Relaxed point defects in Rb2NaInAs2 (Ibam)

Each is one defect in a periodic cell, named by the atoms that it adds and removes. Nearby atoms may have rearranged, and its site needn't be the most stable one. Unless it was free, the lattice is the bulk crystal's, which may come from another functional.

One As vacancy (As15In8Na8Rb16, charge -1), relaxed in r2SCAN+rVV10:
47
Lattice="6.8474 0 -6.8164 -6.8474 0 -6.8164 0 15.7268 0" pbc="T T T"
In 0.209 0.234 -11.958
Na -0.005 7.857 -11.932
Rb -1.812 13.043 -10.297
Rb -1.613 5.079 -10.219
As 1.917 6.344 -10.235
As -1.925 9.363 -10.231
Rb 1.602 10.616 -10.215
As -1.639 1.573 -10.104
As 1.502 14.097 -10.12
Rb 1.817 2.752 -10.02
Na -3.516 15.703 -8.594
In -0.043 15.696 -8.565
In 3.436 7.838 -8.525
In -3.425 7.867 -8.522
Na -0.01 7.856 -8.528
Na 3.47 15.666 -8.521
As 1.502 1.457 -6.818
Rb 5.052 2.593 -6.82
Rb -1.701 2.745 -6.821
Rb -5.212 5.002 -6.815
Rb 1.617 5.098 -6.816
As -1.937 6.347 -6.816
As 4.934 6.308 -6.817
As 1.932 9.324 -6.817
As -4.924 9.365 -6.816
Rb -1.611 10.687 -6.816
Rb 5.231 10.689 -6.817
Rb -5.082 13.013 -6.82
Rb 1.821 12.99 -6.823
As -1.602 14.259 -6.82
As 5.445 14.305 -6.82
In 3.437 7.838 -5.109
In -3.425 7.867 -5.11
Na -0.011 7.856 -5.105
In -0.04 15.691 -5.072
Na 3.47 15.662 -5.116
Na -3.515 15.701 -5.049
Rb 1.82 2.752 -3.615
As -1.638 1.571 -3.535
As 1.506 14.087 -3.524
Rb -1.615 5.084 -3.416
As 1.917 6.346 -3.397
As -1.926 9.364 -3.401
Rb 1.601 10.613 -3.42
Rb -1.813 13.043 -3.343
In 0.213 0.228 -1.68
Na -0.006 7.859 -1.701

One In vacancy (As16In7Na8Rb16, charge -3), relaxed in r2SCAN+rVV10:
47
Lattice="6.8474 0 -6.8164 -6.8474 0 -6.8164 0 15.7268 0" pbc="T T T"
Na -0.001 7.864 -11.93
Rb 1.682 2.52 -10.405
Rb -1.685 13.209 -10.401
Rb -1.626 5.073 -10.186
As 1.926 6.344 -10.233
As -1.927 9.384 -10.233
Rb 1.626 10.654 -10.186
As -1.61 1.682 -10.074
As 1.606 14.045 -10.075
In -0.002 0 -8.71
Na -3.43 0.078 -8.535
In 3.424 7.845 -8.521
In -3.425 7.882 -8.521
Na 0 7.864 -8.522
Na 3.426 15.646 -8.535
As -5.239 1.683 -6.98
As 5.235 14.045 -6.979
Rb 1.623 4.982 -6.862
Rb -5.221 5.073 -6.856
Rb -1.626 10.748 -6.86
Rb 5.221 10.654 -6.857
As 1.517 1.478 -6.84
Rb -1.854 2.657 -6.779
As 4.92 6.341 -6.811
As -1.917 6.373 -6.814
As -4.922 9.386 -6.81
As 1.917 9.355 -6.814
Rb 1.85 13.071 -6.777
As -1.521 14.247 -6.84
Rb 5.158 2.52 -6.645
Rb -5.161 13.21 -6.647
Na -3.585 0.002 -5.118
Na 3.582 -0.001 -5.115
In -3.416 7.864 -5.113
Na 0 7.864 -5.113
In 3.415 7.863 -5.113
In -0.002 15.725 -5.12
Rb 1.854 2.664 -3.458
Rb -1.853 13.067 -3.46
As -1.513 1.483 -3.397
Rb -1.626 4.983 -3.366
As 1.916 6.373 -3.411
As -1.917 9.355 -3.411
Rb 1.623 10.746 -3.366
As 1.511 14.243 -3.398
Na -0.001 7.864 -1.703
In -0.002 0 -1.524

One interstitial As atom (As17In8Na8Rb16, charge +1), relaxed in r2SCAN+rVV10:
49
Lattice="6.8474 0 -6.8164 -6.8474 0 -6.8164 0 15.7268 0" pbc="T T T"
Na 0.006 7.783 -11.946
In 0.002 15.696 -11.929
Rb 1.807 2.79 -10.278
Rb 1.547 10.437 -10.282
Rb -1.796 12.913 -10.253
As 1.506 14.194 -10.275
As -1.514 1.417 -10.185
Rb -1.589 5.117 -10.223
As 1.914 6.304 -10.246
As -1.915 9.34 -10.234
Na 3.431 0.049 -8.526
In -3.421 7.849 -8.531
Na -0.006 7.816 -8.523
In 3.428 7.791 -8.529
Na -3.423 15.715 -8.521
In 0.111 15.712 -8.546
Rb 2.201 12.731 -7.277
As -5.331 1.413 -6.855
As 1.537 1.603 -6.864
Rb -1.87 2.829 -6.891
Rb 5.047 2.791 -6.771
Rb -5.252 5.115 -6.837
Rb 1.591 5.159 -6.818
As -1.931 6.327 -6.835
As 4.942 6.303 -6.816
As -4.92 9.347 -6.827
As 1.946 9.287 -6.845
Rb 5.309 10.442 -6.773
Rb -1.584 10.536 -6.772
Rb -5.041 12.914 -6.791
As 5.347 14.196 -6.767
As -1.407 14.324 -6.732
Na 3.406 15.719 -5.189
In 0.001 0.369 -5.115
In -3.427 7.813 -5.127
Na 0.005 7.826 -5.128
In 3.434 7.812 -5.12
As -0.038 13.016 -5.094
Na -3.398 15.707 -5.036
Rb 1.59 10.535 -3.473
As 1.403 14.312 -3.505
As -1.529 1.607 -3.367
Rb -1.581 5.164 -3.424
As 1.936 6.333 -3.411
As -1.935 9.277 -3.405
Rb 1.873 2.834 -3.335
Rb -2.247 12.683 -2.895
Na 0.017 7.826 -1.721
In -0.105 15.71 -1.685

One interstitial As atom (As17In8Na8Rb16, charge +3), loosely relaxed in r2SCAN+rVV10:
49
Lattice="6.8474 0 -6.8164 -6.8474 0 -6.8164 0 15.7268 0" pbc="T T T"
Na 0.01 7.802 -11.946
In 0.001 15.685 -11.935
Rb 1.794 2.854 -10.292
Rb 1.509 10.476 -10.282
Rb -1.814 12.915 -10.278
As -1.518 1.394 -10.183
Rb -1.587 5.129 -10.22
As 1.911 6.359 -10.22
As -1.92 9.354 -10.239
As 1.477 14.212 -10.237
In 0.146 0.06 -8.542
Na 3.427 0.094 -8.525
Na -0.027 7.835 -8.516
In 3.424 7.829 -8.521
In -3.4 7.868 -8.522
Na -3.41 15.688 -8.522
Rb 2.261 12.717 -7.308
As -5.318 1.395 -6.867
As 1.543 1.644 -6.856
Rb -1.888 2.887 -6.9
Rb 5.04 2.85 -6.753
Rb -5.259 5.131 -6.832
Rb 1.568 5.17 -6.81
As -1.936 6.364 -6.82
As 4.92 6.362 -6.808
As 1.915 9.31 -6.837
As -4.908 9.354 -6.825
Rb 5.337 10.477 -6.764
Rb -1.579 10.554 -6.807
Rb -5.026 12.919 -6.786
As 5.374 14.208 -6.814
As -1.356 14.295 -6.652
Na 3.425 0.014 -5.225
In -0.001 0.45 -5.109
In -3.431 7.842 -5.115
Na -0.01 7.855 -5.104
In 3.413 7.856 -5.111
As 0.03 13.024 -5.113
Na -3.42 0.022 -5.005
As 1.377 14.306 -3.555
As -1.543 1.655 -3.368
Rb -1.571 5.177 -3.418
As 1.938 6.378 -3.399
As -1.939 9.318 -3.394
Rb 1.581 10.545 -3.406
Rb 1.889 2.889 -3.323
Rb -2.238 12.732 -2.96
In -0.145 0.068 -1.683
Na 0.008 7.851 -1.706

One interstitial As atom (As17In8Na8Rb16, charge -1), loosely relaxed in r2SCAN+rVV10:
49
Lattice="6.8474 0 -6.8164 -6.8474 0 -6.8164 0 15.7268 0" pbc="T T T"
As 0.93 2.268 -12.276
Na -0.002 7.845 -11.993
In -0.225 0.058 -11.661
Rb -1.493 4.931 -10.411
As 1.935 6.441 -10.254
As -1.905 9.374 -10.285
Rb 1.585 10.58 -10.256
Rb -1.9 12.899 -10.238
As 1.368 14.118 -10.161
As -1.807 1.424 -9.975
Rb 2.105 3.052 -9.507
In -3.395 7.859 -8.577
Na -0.004 7.883 -8.572
In 3.435 7.896 -8.56
Na -3.449 15.362 -8.577
In -0.15 15.664 -8.456
Na 3.316 15.651 -8.535
As -4.987 1.615 -7.569
Rb 4.902 2.625 -6.938
Rb -5.211 5.135 -6.919
As 4.898 6.328 -6.891
As -1.893 6.4 -6.852
As -4.918 9.378 -6.872
As 1.944 9.409 -6.853
Rb 5.253 10.694 -6.88
Rb -1.933 2.759 -6.779
Rb 1.538 5.207 -6.767
Rb -1.6 10.603 -6.849
Rb 1.752 12.981 -6.8
As 5.355 14.351 -6.779
As 1.375 1.398 -6.749
Rb -5.124 13.018 -6.732
As -1.601 14.081 -6.747
In -3.415 7.895 -5.155
In 3.454 7.882 -5.171
Na -3.738 0.229 -5.135
Na 0.005 7.935 -5.149
In -0.144 15.641 -5.079
Na 3.29 15.674 -5.039
Rb 1.754 2.873 -3.729
Rb -1.595 5.109 -3.483
As 1.945 6.405 -3.475
As 1.365 14.031 -3.455
As -1.627 1.463 -3.445
As -1.913 9.406 -3.441
Rb 1.582 10.581 -3.423
Rb -1.975 13.024 -3.41
In 0.016 0.017 -1.783
Na 0 7.857 -1.741

One interstitial As atom (As17In8Na8Rb16, charge +2, atomic moments summing to 0.5 μB), relaxed in r2SCAN+rVV10:
49
Lattice="6.8474 0 -6.8164 -6.8474 0 -6.8164 0 15.7268 0" pbc="T T T"
Na 0.006 7.805 -11.942
In 0.002 15.7 -11.933
Rb 1.795 2.85 -10.286
Rb 1.522 10.462 -10.283
Rb -1.809 12.913 -10.269
As -1.516 1.407 -10.181
Rb -1.593 5.14 -10.218
As 1.912 6.351 -10.227
As -1.923 9.359 -10.233
As 1.49 14.218 -10.249
In 0.135 0.042 -8.539
Na 3.429 0.089 -8.527
Na -0.025 7.838 -8.518
In 3.429 7.83 -8.52
In -3.422 7.871 -8.522
Na -3.413 15.71 -8.521
Rb 2.253 12.705 -7.31
As -5.323 1.408 -6.866
As 1.544 1.643 -6.861
Rb -1.881 2.891 -6.898
Rb 5.046 2.845 -6.759
Rb -5.257 5.144 -6.832
Rb 1.578 5.186 -6.808
As 4.93 6.345 -6.811
As -1.937 6.363 -6.822
As 1.92 9.305 -6.833
As -4.92 9.367 -6.82
Rb -1.587 10.543 -6.793
Rb 5.324 10.459 -6.768
Rb -5.034 12.915 -6.786
As 5.363 14.213 -6.801
As -1.37 14.313 -6.677
Na 3.42 0.014 -5.214
In 0.004 0.441 -5.112
In -3.429 7.85 -5.116
In 3.422 7.84 -5.11
Na -0.011 7.853 -5.104
As 0.025 13.027 -5.112
Na -3.41 0.021 -5.023
As 1.394 14.324 -3.539
As -1.539 1.648 -3.367
Rb -1.579 5.191 -3.416
As 1.93 6.365 -3.401
As -1.937 9.323 -3.393
Rb 1.587 10.531 -3.421
Rb 1.885 2.891 -3.326
Rb -2.233 12.726 -2.954
In -0.13 0.046 -1.686
Na 0.009 7.85 -1.706

One interstitial In atom (As16In9Na8Rb16, charge +3), loosely relaxed in r2SCAN+rVV10:
49
Lattice="6.8474 0 -6.8164 -6.8474 0 -6.8164 0 15.7268 0" pbc="T T T"
Na 0.174 7.798 -12.115
In -0.12 15.725 -11.765
As 2.196 6.448 -10.434
As -1.731 9.214 -10.42
Rb 1.658 10.503 -10.411
Rb -1.519 5.081 -10.298
Rb 1.75 2.793 -10.21
Rb -1.884 12.88 -10.226
As 1.308 14.207 -10.052
As -1.686 1.392 -10.005
Rb 4.168 12.804 -9.203
In -3.285 7.772 -8.674
Na 0.168 7.801 -8.678
In 3.422 7.73 -8.53
In -0.063 0 -8.375
Na -3.559 15.522 -8.381
Na 3.272 0.152 -8.343
Rb -1.531 10.514 -7.415
As 5.079 6.358 -7.027
As -4.771 9.332 -6.984
As 2.153 9.472 -7.03
Rb -5.117 5.143 -6.934
As -1.747 6.4 -6.914
As -5.424 1.33 -6.758
Rb 1.633 5.024 -6.815
Rb 5.49 10.54 -6.841
Rb 1.883 13.005 -6.791
Rb -1.969 2.806 -6.739
Rb 5.003 2.779 -6.723
Rb -5.152 12.901 -6.651
As 1.332 1.497 -6.636
As 5.222 14.249 -6.575
As -1.632 13.976 -6.544
In 3.57 7.839 -5.278
In -3.167 8.025 -5.298
Na 0.205 8.023 -5.341
In -0.192 0.045 -4.98
Na 3.256 15.702 -4.984
Na -3.541 15.601 -4.892
In -0.674 12.291 -4.71
As -1.513 9.897 -3.798
Rb -1.452 5.067 -3.557
As 2.025 6.378 -3.593
Rb 2.016 10.498 -3.408
As 1.109 13.913 -3.405
As -1.627 1.493 -3.275
Rb 1.73 2.779 -3.257
Na 0.117 7.952 -1.931
In -0.241 15.641 -1.571

One interstitial In atom (As16In9Na8Rb16, charge +1), relaxed in r2SCAN+rVV10:
49
Lattice="6.8474 0 -6.8164 -6.8474 0 -6.8164 0 15.7268 0" pbc="T T T"
Na -0.026 7.88 -11.865
In -0.144 0.377 -11.792
Rb -1.622 13.064 -10.408
Rb 1.654 10.683 -10.298
Rb -1.606 5.173 -10.184
As 1.919 6.353 -10.181
As -1.966 9.488 -10.182
As 1.462 14.394 -10.188
As -1.632 1.646 -10.057
Rb 1.839 2.83 -10.135
Na 3.406 0.105 -8.489
In -3.435 7.912 -8.49
Na 0.004 7.906 -8.538
In 3.424 7.872 -8.494
In -0.061 0.095 -8.424
Na -3.498 15.65 -8.399
Rb -3.712 12.012 -8.152
As -5.391 1.554 -6.766
As 1.486 1.554 -6.763
Rb 4.933 2.865 -6.829
Rb -5.261 5.164 -6.783
Rb 1.591 5.155 -6.786
As -1.924 6.388 -6.808
As 4.919 6.383 -6.772
As 1.949 9.381 -6.813
Rb 5.325 10.655 -6.843
Rb 1.867 13.016 -6.796
As -1.433 14.193 -6.796
Rb -1.848 2.84 -6.714
As -4.957 9.307 -6.747
As 5.312 14.399 -6.707
Rb -1.355 10.408 -6.59
In -5.72 13.603 -6.086
In -0.007 0.02 -5.082
Na 0.006 7.736 -5.082
In -3.435 7.839 -5.07
In 3.443 7.9 -5.085
Na -3.416 15.723 -5.136
Na 3.334 0.097 -4.982
Rb 1.371 10.471 -3.622
As -1.524 1.529 -3.382
Rb -1.602 5.149 -3.356
As 1.943 6.393 -3.379
As -1.924 9.352 -3.375
Rb -1.912 13.011 -3.425
As 1.433 14.205 -3.368
Rb 1.775 2.843 -3.343
In -0.005 0.054 -1.698
Na -0.009 7.848 -1.655

One interstitial In atom (As16In9Na8Rb16, charge +2, atomic moments summing to 0.5 μB), loosely relaxed in r2SCAN+rVV10:
49
Lattice="6.8474 0 -6.8164 -6.8474 0 -6.8164 0 15.7268 0" pbc="T T T"
Na 0.108 7.769 -12.058
In -0.106 0.011 -11.808
As -1.795 9.22 -10.365
Rb 1.606 10.524 -10.369
Rb -1.531 5.094 -10.296
As 2.086 6.372 -10.33
Rb 1.738 2.777 -10.175
Rb -1.877 12.902 -10.226
As -1.645 1.418 -10.055
As 1.349 14.24 -10.108
In -3.326 7.728 -8.626
Na 0.133 7.802 -8.624
In 3.506 7.893 -8.627
Na 3.302 0.165 -8.369
Na -3.544 15.605 -8.41
In -0.073 15.71 -8.387
Rb -1.642 10.439 -7.271
As 5.001 6.365 -6.982
Rb 2.061 12.973 -7.014
Rb -5.166 5.121 -6.878
Rb 1.649 5.105 -6.882
As -1.8 6.355 -6.878
As -4.831 9.278 -6.913
As 2.037 9.433 -6.947
As -5.418 1.422 -6.756
Rb -1.923 2.804 -6.753
Rb 5.412 10.548 -6.84
As 1.366 1.504 -6.674
Rb 4.978 2.793 -6.721
Rb -5.121 12.904 -6.682
As 5.268 14.248 -6.659
As -1.59 14.066 -6.618
In 3.504 7.843 -5.258
In -3.272 7.907 -5.206
Na 0.109 7.974 -5.233
In -0.128 0.033 -4.998
Na -3.529 15.69 -4.97
Na 3.287 15.685 -5.005
In -0.29 12.261 -4.908
As 1.999 6.343 -3.556
Rb -1.504 5.08 -3.503
As -1.763 9.568 -3.546
As 1.275 14.029 -3.37
As -1.598 1.487 -3.303
Rb 1.753 2.791 -3.312
Rb 1.925 10.432 -3.28
Rb -2.421 13.026 -2.771
Na 0.088 7.858 -1.845
In -0.153 15.698 -1.589

As in place of one Rb atom (As17In8Na8Rb15, charge +2), loosely relaxed in r2SCAN+rVV10:
48
Lattice="6.8474 0 -6.8164 -6.8474 0 -6.8164 0 15.7268 0" pbc="T T T"
In -0.085 0.077 -12.029
Na 0.011 7.77 -11.921
Rb 1.753 2.828 -10.387
As -1.547 1.546 -10.321
Rb -1.851 12.955 -10.291
As 1.478 14.373 -10.296
As 1.961 6.351 -10.214
As -1.908 9.358 -10.218
Rb 1.581 10.603 -10.226
Rb -1.601 5.069 -10.001
Na 3.331 0.113 -8.651
In -0.177 0.02 -8.615
Na -3.376 0.213 -8.483
In 3.455 7.828 -8.489
In -3.444 7.904 -8.518
Na 0.064 7.903 -8.549
Rb 1.841 12.861 -6.986
As 5.215 14.381 -6.984
As -5.485 1.568 -6.944
As -1.534 14.09 -6.922
Rb 4.956 2.846 -6.813
Rb -5.015 5.064 -6.816
Rb 1.478 5.167 -6.811
As 4.928 6.307 -6.795
As -1.854 6.516 -6.788
As -4.926 9.374 -6.784
As 1.973 9.35 -6.793
Rb -1.571 10.559 -6.81
Rb 5.282 10.607 -6.802
Rb -5.05 12.943 -6.815
As 1.168 1.559 -6.691
As -1.001 2.451 -5.88
Na -3.446 0.111 -5.365
In -0.026 15.321 -5.152
Na 3.354 0.019 -5.078
In 3.465 7.811 -5.096
In -3.411 7.902 -5.067
Na 0.051 7.926 -5.052
As -1.497 1.53 -3.668
Rb -1.573 5.169 -3.452
Rb 1.852 2.857 -3.388
As 1.938 6.379 -3.376
As -1.914 9.372 -3.354
Rb 1.591 10.564 -3.412
Rb -1.935 12.874 -3.415
As 1.536 14.117 -3.413
In 0.095 15.676 -1.763
Na 0.008 7.821 -1.65

As in place of one Rb atom (As17In8Na8Rb15, charge -2), loosely relaxed in r2SCAN+rVV10:
48
Lattice="6.8474 0 -6.8164 -6.8474 0 -6.8164 0 15.7268 0" pbc="T T T"
In -0.149 15.632 -11.969
Na 0.088 7.788 -11.945
As -1.613 1.39 -10.328
As 2.032 6.38 -10.253
As 1.399 14.165 -10.262
As -1.846 9.436 -10.246
Rb 1.622 10.609 -10.23
Rb -1.971 12.995 -10.212
Rb 1.599 2.771 -10.089
Rb -1.595 4.857 -9.8
Na 0.079 7.89 -8.561
Na 3.266 15.68 -8.554
In 3.567 7.85 -8.548
In -3.376 7.952 -8.517
In -0.186 15.683 -8.542
Na -3.463 0.238 -8.417
As -5.556 1.445 -6.819
As 1.234 1.501 -6.819
Rb 4.965 2.794 -6.821
As -0.595 3.171 -6.82
Rb -4.807 4.865 -6.82
Rb 1.782 5.35 -6.819
As 5.053 6.352 -6.82
As -1.847 6.584 -6.821
As 2.027 9.346 -6.818
As -4.92 9.466 -6.821
Rb -1.538 10.583 -6.821
Rb 5.314 10.607 -6.82
Rb 1.709 12.941 -6.82
Rb -5.075 13.039 -6.823
As -1.639 14.14 -6.821
As 5.136 14.102 -6.818
Na -3.47 0.231 -5.211
In 3.567 7.848 -5.092
Na 0.077 7.888 -5.075
In -3.376 7.952 -5.124
In -0.188 15.682 -5.097
Na 3.265 15.679 -5.081
Rb -1.595 4.855 -3.843
Rb 1.597 2.772 -3.553
As 2.032 6.38 -3.387
As -1.847 9.437 -3.394
Rb 1.623 10.611 -3.412
Rb -1.966 12.997 -3.426
As 1.4 14.165 -3.379
As -1.614 1.39 -3.31
Na 0.087 7.789 -1.696
In -0.148 15.631 -1.671

As in place of one Rb atom (As17In8Na8Rb15, charge +1, atomic moments summing to 0.5 μB), loosely relaxed in r2SCAN+rVV10:
48
Lattice="6.8474 0 -6.8164 -6.8474 0 -6.8164 0 15.7268 0" pbc="T T T"
In -0.079 0.065 -12.025
Na 0.005 7.787 -11.923
Rb 1.756 2.829 -10.376
As -1.541 1.539 -10.317
Rb -1.855 12.952 -10.301
As 1.473 14.352 -10.301
As 1.941 6.347 -10.211
As -1.906 9.391 -10.232
Rb 1.579 10.581 -10.231
Rb -1.606 5.081 -9.993
Na 3.335 0.077 -8.656
In -0.165 0.011 -8.611
Na -3.382 0.211 -8.489
In 3.443 7.831 -8.494
In -3.419 7.916 -8.508
Na 0.04 7.906 -8.528
Rb 1.835 12.858 -6.98
As 5.221 14.363 -6.976
As -5.474 1.559 -6.928
As -1.553 14.089 -6.93
Rb 4.973 2.862 -6.817
Rb -5.019 5.071 -6.818
Rb 1.483 5.17 -6.794
As 4.924 6.31 -6.796
As -1.88 6.498 -6.791
As -4.938 9.401 -6.792
As 1.963 9.366 -6.798
Rb -1.577 10.538 -6.806
Rb 5.273 10.583 -6.811
Rb -5.06 12.948 -6.827
As 1.224 1.517 -6.716
As -0.887 2.504 -5.8
Na -3.422 0.14 -5.369
In -0.044 15.327 -5.168
Na 3.356 0.023 -5.084
In 3.461 7.832 -5.097
In -3.424 7.902 -5.083
Na 0.034 7.916 -5.069
As -1.497 1.485 -3.618
Rb -1.582 5.165 -3.489
Rb 1.85 2.87 -3.378
As 1.943 6.385 -3.376
As -1.921 9.376 -3.362
Rb 1.588 10.549 -3.41
Rb -1.938 12.868 -3.419
As 1.523 14.132 -3.421
In 0.075 15.7 -1.766
Na 0.006 7.822 -1.659

As in place of one Rb atom (As17In8Na8Rb15, charge -1, atomic moments summing to 0.5 μB), relaxed in r2SCAN+rVV10:
48
Lattice="6.8474 0 -6.8164 -6.8474 0 -6.8164 0 15.7268 0" pbc="T T T"
In -0.144 15.658 -11.967
Na 0.084 7.786 -11.947
As -1.624 1.423 -10.323
As 2.027 6.367 -10.244
As -1.846 9.419 -10.243
Rb 1.626 10.596 -10.233
Rb -1.968 12.974 -10.224
As 1.388 14.194 -10.238
Rb 1.613 2.773 -10.143
Rb -1.585 4.918 -9.894
Na 0.078 7.888 -8.56
In -0.202 15.682 -8.577
Na 3.277 15.689 -8.561
In -3.363 7.93 -8.525
In 3.557 7.852 -8.546
Na -3.483 0.2 -8.444
As -5.534 1.467 -6.819
As 1.25 1.51 -6.818
Rb 4.969 2.805 -6.819
As -0.584 3.136 -6.828
Rb -4.89 4.926 -6.82
Rb 1.765 5.32 -6.816
As 5.034 6.345 -6.821
As -1.84 6.527 -6.82
As 2.022 9.339 -6.819
As -4.89 9.435 -6.821
Rb -1.54 10.578 -6.819
Rb 5.32 10.594 -6.821
Rb 1.72 12.915 -6.82
Rb -5.077 13.021 -6.82
As 5.153 14.137 -6.819
As -1.609 14.172 -6.82
Na -3.483 0.195 -5.194
In -3.362 7.933 -5.116
Na 0.077 7.887 -5.077
In 3.556 7.85 -5.094
In -0.201 15.682 -5.062
Na 3.277 15.688 -5.074
Rb -1.585 4.915 -3.748
Rb 1.614 2.774 -3.492
As 2.026 6.364 -3.397
As -1.846 9.42 -3.397
Rb 1.625 10.594 -3.407
Rb -1.969 12.972 -3.414
As 1.386 14.193 -3.399
As -1.623 1.421 -3.316
Na 0.085 7.785 -1.697
In -0.144 15.659 -1.669

As in place of one Na atom (As17In8Na7Rb16, charge +2), relaxed in r2SCAN+rVV10:
48
Lattice="6.8474 0 -6.8164 -6.8474 0 -6.8164 0 15.7268 0" pbc="T T T"
In -0.093 0.005 -11.941
Na -0.007 7.863 -11.93
As -1.511 1.541 -10.255
As 1.655 14.409 -10.326
Rb 1.849 2.835 -10.233
Rb -1.581 5.181 -10.212
As 1.922 6.356 -10.228
As -1.93 9.381 -10.221
Rb 1.609 10.566 -10.243
Rb -1.794 12.908 -10.243
Na -3.423 -0.001 -8.619
In 0.001 0.184 -8.525
In -3.424 7.86 -8.52
Na -0.001 7.869 -8.521
In 3.423 7.86 -8.525
Na 3.424 -0.001 -8.424
As -5.224 1.342 -6.756
As 1.509 1.542 -6.796
Rb -1.868 2.835 -6.822
Rb 5.038 2.83 -6.813
Rb -5.241 5.165 -6.803
Rb 1.575 5.186 -6.833
As 4.92 6.348 -6.821
As -1.927 6.355 -6.815
As -4.92 9.369 -6.814
As 1.927 9.376 -6.821
Rb 5.273 10.542 -6.835
Rb -1.604 10.564 -6.803
Rb -4.983 12.893 -6.822
Rb 1.809 12.897 -6.815
As 5.339 14.182 -6.797
As -1.627 14.385 -6.753
As -3.424 0.001 -5.112
Na 3.423 -0.001 -5.114
In -3.424 7.859 -5.111
Na 0.005 7.862 -5.114
In 3.423 7.86 -5.113
In 0.095 15.718 -5.123
As -1.651 1.315 -3.507
Rb 1.796 2.819 -3.424
Rb -1.612 5.163 -3.426
As 1.927 6.343 -3.405
As -1.924 9.367 -3.413
Rb 1.578 10.545 -3.398
Rb -1.85 12.889 -3.416
As 1.512 14.183 -3.438
Na 0 7.856 -1.705
In 0 15.541 -1.708

As in place of one Na atom (As17In8Na7Rb16, charge -2), loosely relaxed in r2SCAN+rVV10:
48
Lattice="6.8474 0 -6.8164 -6.8474 0 -6.8164 0 15.7268 0" pbc="T T T"
In -0.121 0.001 -11.944
Na -0.001 7.864 -11.931
Rb 1.783 2.765 -10.297
As -1.526 1.435 -10.177
Rb -1.607 4.997 -10.171
As 1.95 6.374 -10.226
As -1.914 9.385 -10.236
Rb 1.619 10.51 -10.205
Rb -1.855 13.033 -10.166
As 1.534 13.81 -9.927
Na 3.392 0.036 -8.768
In -3.395 7.869 -8.531
Na 0.015 7.862 -8.52
In 3.451 7.854 -8.51
In 0.099 15.592 -8.549
Na -3.451 15.693 -8.279
As -5.31 1.912 -7.123
As 1.507 1.519 -6.866
Rb 4.995 2.697 -6.891
Rb 5.238 10.725 -6.878
As -1.368 14.158 -6.857
As 5.316 14.291 -6.884
Rb 1.58 5.051 -6.84
Rb -5.23 5.215 -6.839
As -1.892 6.346 -6.821
As 4.934 6.34 -6.806
As -4.898 9.353 -6.819
As 1.945 9.357 -6.807
Rb -1.56 10.67 -6.82
Rb -5.072 12.95 -6.767
Rb -1.961 2.486 -6.665
Rb 1.928 12.973 -6.671
In -0.011 0.002 -5.12
In -3.386 7.86 -5.116
Na 0.026 7.859 -5.115
In 3.438 7.865 -5.114
As -4.5 15.71 -5.109
Na 3.394 15.724 -5.118
Rb 1.935 2.757 -3.571
Rb -1.962 13.247 -3.574
As -1.368 1.576 -3.385
Rb -1.555 5.063 -3.408
As 1.951 6.369 -3.421
As -1.894 9.367 -3.408
Rb 1.575 10.671 -3.391
As 1.506 14.21 -3.371
In 0.098 0.138 -1.692
Na 0.017 7.863 -1.705

As in place of one Na atom (As17In8Na7Rb16, charge +1, atomic moments summing to 0.5 μB), relaxed in r2SCAN+rVV10:
48
Lattice="6.8474 0 -6.8164 -6.8474 0 -6.8164 0 15.7268 0" pbc="T T T"
In -0.095 0.004 -11.944
Na 0 7.864 -11.931
As -1.506 1.565 -10.268
As 1.628 14.437 -10.276
Rb 1.859 2.763 -10.249
Rb -1.581 5.155 -10.211
As 1.926 6.347 -10.23
As -1.925 9.379 -10.22
Rb 1.613 10.608 -10.243
Rb -1.804 12.942 -10.226
Na -3.424 -0.001 -8.636
In 0.001 0.123 -8.526
In -3.424 7.862 -8.517
Na -0.002 7.866 -8.521
In 3.423 7.863 -8.53
Na 3.425 -0.001 -8.407
As -5.236 1.305 -6.794
As 1.509 1.57 -6.788
Rb -1.869 2.752 -6.806
Rb 5.036 2.785 -6.829
Rb -5.238 5.115 -6.803
Rb 1.577 5.153 -6.834
As -1.932 6.345 -6.814
As 4.922 6.35 -6.824
As -4.917 9.379 -6.814
As 1.924 9.375 -6.823
Rb -1.61 10.611 -6.803
Rb 5.268 10.571 -6.835
Rb 1.812 12.94 -6.829
Rb -4.977 12.973 -6.805
As 5.339 14.155 -6.789
As -1.613 14.421 -6.793
As -3.423 0 -5.094
Na 3.424 -0.001 -5.117
In -3.425 7.862 -5.113
Na -0.002 7.862 -5.114
In 3.423 7.863 -5.113
In 0.095 15.722 -5.128
As -1.627 1.289 -3.46
As 1.506 14.16 -3.452
Rb 1.804 2.784 -3.409
Rb -1.613 5.117 -3.428
As 1.923 6.346 -3.405
As -1.927 9.378 -3.415
Rb 1.581 10.569 -3.395
Rb -1.859 12.962 -3.433
Na 0 7.86 -1.705
In -0.001 15.602 -1.71

As in place of one Na atom (As17In8Na7Rb16, charge -1, atomic moments summing to 0.5 μB), loosely relaxed in r2SCAN+rVV10:
48
Lattice="6.8474 0 -6.8164 -6.8474 0 -6.8164 0 15.7268 0" pbc="T T T"
In -0.104 0.003 -11.941
Na 0.006 7.862 -11.931
As -1.506 1.474 -10.197
Rb 1.815 2.786 -10.242
Rb -1.586 5.053 -10.191
As 1.945 6.366 -10.227
As -1.913 9.379 -10.233
Rb 1.608 10.556 -10.212
Rb -1.867 13.013 -10.189
As 1.468 13.998 -10.065
Na 3.41 0.059 -8.72
In -3.4 7.867 -8.527
Na 0.016 7.86 -8.519
In 3.445 7.86 -8.52
In 0.054 15.681 -8.513
Na -3.441 15.664 -8.337
As -5.376 1.722 -6.984
Rb 4.981 2.717 -6.866
Rb 5.258 10.672 -6.858
As -1.369 14.168 -6.88
As 5.338 14.252 -6.859
As 1.51 1.534 -6.834
Rb 1.577 5.089 -6.833
Rb -5.239 5.164 -6.832
As -1.906 6.338 -6.82
As 4.934 6.348 -6.814
As -4.901 9.358 -6.819
As 1.945 9.367 -6.814
Rb -1.567 10.643 -6.82
Rb -5.038 12.94 -6.817
Rb -1.955 2.542 -6.656
Rb 1.917 12.986 -6.746
In -0.011 0.001 -5.12
In -3.396 7.861 -5.114
Na 0.021 7.861 -5.115
In 3.439 7.865 -5.115
As -4.358 15.712 -5.109
Na 3.399 15.725 -5.116
Rb -1.954 13.184 -3.584
Rb 1.918 2.742 -3.492
As -1.363 1.566 -3.358
Rb -1.564 5.088 -3.412
As 1.948 6.36 -3.416
As -1.904 9.383 -3.41
Rb 1.574 10.634 -3.402
As 1.506 14.191 -3.405
In 0.054 0.043 -1.724
Na 0.017 7.866 -1.707
